Relaxed structures from a DFT study of these cases:
- a parallel bilayer of BN in Ab Bc stacking; sites lettered from the bottom, anions in capitals
- a parallel bilayer of BN midway between Ab Bc and Ab Ca stacking; sites lettered from the bottom, anions in capitals

They can include metastable forms, forms that only their symmetry keeps from distorting, and reference structures, such as a clean host or a free molecule. Many lattices were held, and may come from another functional.

A free-standing sheet (2 B and 2 N atoms), relaxed in r2SCAN+rVV10:
4
Lattice="2.1632 -1.2489 0 2.1632 1.2489 0 0 0 18" pbc="T T F"
N 0 0 7.353
B 1.442 0 7.355
N 1.442 0 10.647
B 2.884 0 10.645

A free-standing sheet (2 B and 2 N atoms), relaxed in r2SCAN+rVV10 with the layers' lateral shift held:
4
Lattice="2.1632 -1.2489 0 2.1632 1.2489 0 0 0 18" pbc="T T F"
N 0 0 7.334
B 1.442 0 7.335
N 2.163 0 10.666
B 3.605 0 10.665

A free-standing sheet (2 B and 2 N atoms), relaxed in rev-vdW-DF2:
4
Lattice="2.1726 -1.2544 0 2.1726 1.2544 0 0 0 18" pbc="T T F"
N 0 0 7.358
B 1.448 0 7.359
N 1.448 0 10.642
B 2.897 0 10.641

A free-standing sheet (2 B and 2 N atoms), relaxed in rev-vdW-DF2 with the layers' lateral shift held:
4
Lattice="2.1726 -1.2544 0 2.1726 1.2544 0 0 0 18" pbc="T T F"
N 0 0 7.339
B 1.449 0 7.339
N 2.172 0 10.661
B 3.621 0 10.661

A free-standing sheet (2 B and 2 N atoms), relaxed in LDA:
4
Lattice="2.156 -1.2447 0 2.156 1.2447 0 0 0 18" pbc="T T F"
N 0 0 7.387
B 1.437 0 7.39
N 1.437 0 10.612
B 2.875 0 10.611

A free-standing sheet (2 B and 2 N atoms), relaxed in LDA with the layers' lateral shift held:
4
Lattice="2.156 -1.2447 0 2.156 1.2447 0 0 0 18" pbc="T T F"
N 0 0 7.363
B 1.437 0 7.365
N 2.156 0 10.637
B 3.593 0 10.635
